Relaxed crystal structures

Re3GeAs6 (R-3m), relaxed in r2SCAN:
{"group": "R-3m", "cell": {"a": 12.401, "c": 7.574}, "sites": [["Re", "18h", 0.1146, 0.2292, 0.2235], ["As", "18g", 0.2485, 0, 0.5], ["As", "18h", 0.8908, 0.7816, 0.1132], ["Ge", "6c", 0, 0, 0.3347]]}

Li5GeAs3 (Imm2), relaxed in r2SCAN:
{"group": "Imm2", "cell": {"a": 4.206, "b": 12.752, "c": 6.094}, "sites": [["As", "2a", 0, 0, 0.014], ["As", "4d", 0, 0.34, 0.9795], ["Ge", "2b", 0.5, 0, 0.2676], ["Li", "2b", 0.5, 0, 0.7364], ["Li", "4d", 0.5, 0.3343, 0.2345], ["Li", "4d", 0.5, 0.3277, 0.7453]]}

Li2Mg4GeAs2 (P-3m1), relaxed in r2SCAN:
{"group": "P-3m1", "cell": {"a": 4.425, "c": 10.825}, "sites": [["Ge", "1a", 0, 0, 0], ["As", "2d", "1/3", "2/3", 0.3329], ["Mg", "2d", "1/3", "2/3", 0.0843], ["Mg", "2c", 0, 0, 0.2577], ["Li", "2d", "1/3", "2/3", 0.5762]]}

CaMg4GeAs2 (P-3m1), relaxed in r2SCAN:
{"group": "P-3m1", "cell": {"a": 4.345, "c": 11.452}, "sites": [["Ge", "1a", 0, 0, 0], ["As", "2d", "1/3", "2/3", 0.3254], ["Mg", "2d", "1/3", "2/3", 0.0843], ["Mg", "2c", 0, 0, 0.2382], ["Ca", "1b", 0, 0, 0.5]]}

Li2Mg4GeAs2 (Imm2), relaxed in r2SCAN:
{"group": "Imm2", "cell": {"a": 4.416, "b": 13.242, "c": 6.258}, "sites": [["Ge", "2a", 0, 0, 0], ["As", "4d", 0, 0.3339, 0.0062], ["Mg", "2b", 0.5, 0, 0.2488], ["Mg", "2b", 0.5, 0, 0.7583], ["Mg", "4d", 0.5, 0.3307, 0.2569], ["Li", "4d", 0.5, 0.3361, 0.7529]]}

Li4Mg3GeAs2 (P3m1), relaxed in r2SCAN:
{"group": "P3m1", "cell": {"a": 4.413, "c": 10.832}, "sites": [["Ge", "1a", 0, 0, 0], ["Mg", "1b", "1/3", "2/3", 0.073], ["Li", "1c", "2/3", "1/3", 0.185], ["Li", "1a", 0, 0, 0.2707], ["As", "1b", "1/3", "2/3", 0.3237], ["Li", "1c", "2/3", "1/3", 0.4189], ["Mg", "1b", "1/3", "2/3", 0.5729], ["As", "1c", "2/3", "1/3", 0.6553], ["Li", "1a", 0, 0, 0.7411], ["Mg", "1c", "2/3", "1/3", 0.8999]]}

Li2Mg4GeAs2 (P-3m1), relaxed in r2SCAN:
{"group": "P-3m1", "cell": {"a": 4.424, "c": 21.657}, "sites": [["Ge", "2d", "1/3", "2/3", 0.0856], ["As", "2c", 0, 0, 0.2519], ["As", "2d", "2/3", "1/3", 0.4193], ["Mg", "2d", "2/3", "1/3", 0.0423], ["Mg", "2c", 0, 0, 0.1275], ["Mg", "2d", "1/3", "2/3", 0.2144], ["Li", "2d", "2/3", "1/3", 0.2976], ["Li", "2c", 0, 0, 0.3733], ["Mg", "2d", "1/3", "2/3", 0.4557]]}

Li6Mg7Ge2As4 (P3m1), relaxed in r2SCAN:
{"group": "P3m1", "cell": {"a": 4.416, "c": 21.615}, "sites": [["Ge", "1a", 0, 0, 0], ["Mg", "1b", "1/3", "2/3", 0.0366], ["Li", "1c", "2/3", "1/3", 0.0922], ["Li", "1a", 0, 0, 0.1364], ["As", "1b", "1/3", "2/3", 0.1618], ["Li", "1c", "2/3", "1/3", 0.2101], ["Mg", "1b", "1/3", "2/3", 0.2872], ["As", "1c", "2/3", "1/3", 0.3284], ["Li", "1a", 0, 0, 0.3698], ["Mg", "1c", "2/3", "1/3", 0.4525], ["As", "1a", 0, 0, 0.4919], ["Li", "1b", "1/3", "2/3", 0.5338], ["Mg", "1a", 0, 0, 0.6162], ["As", "1b", "1/3", "2/3", 0.6555], ["Li", "1c", "2/3", "1/3", 0.6984], ["Mg", "1b", "1/3", "2/3", 0.7794], ["Ge", "1c", "2/3", "1/3", 0.8242], ["Mg", "1a", 0, 0, 0.8652], ["Mg", "1c", "2/3", "1/3", 0.9485]]}

Li4Mg3GeAs2 (P3m1), relaxed in r2SCAN:
{"group": "P3m1", "cell": {"a": 4.417, "c": 21.645}, "sites": [["Ge", "1a", 0, 0, 0], ["Mg", "1b", "1/3", "2/3", 0.0415], ["Li", "1c", "2/3", "1/3", 0.0931], ["Li", "1a", 0, 0, 0.1377], ["As", "1b", "1/3", "2/3", 0.1651], ["Li", "1c", "2/3", "1/3", 0.2119], ["Mg", "1b", "1/3", "2/3", 0.2893], ["As", "1c", "2/3", "1/3", 0.3309], ["Li", "1a", 0, 0, 0.3716], ["Mg", "1c", "2/3", "1/3", 0.4542], ["As", "1a", 0, 0, 0.4941], ["Li", "1b", "1/3", "2/3", 0.5352], ["Mg", "1a", 0, 0, 0.6177], ["As", "1b", "1/3", "2/3", 0.6573], ["Li", "1c", "2/3", "1/3", 0.7008], ["Mg", "1b", "1/3", "2/3", 0.7797], ["Ge", "1c", "2/3", "1/3", 0.8302], ["Mg", "1a", 0, 0, 0.8697], ["Li", "1b", "1/3", "2/3", 0.9172], ["Li", "1c", "2/3", "1/3", 0.9606]]}
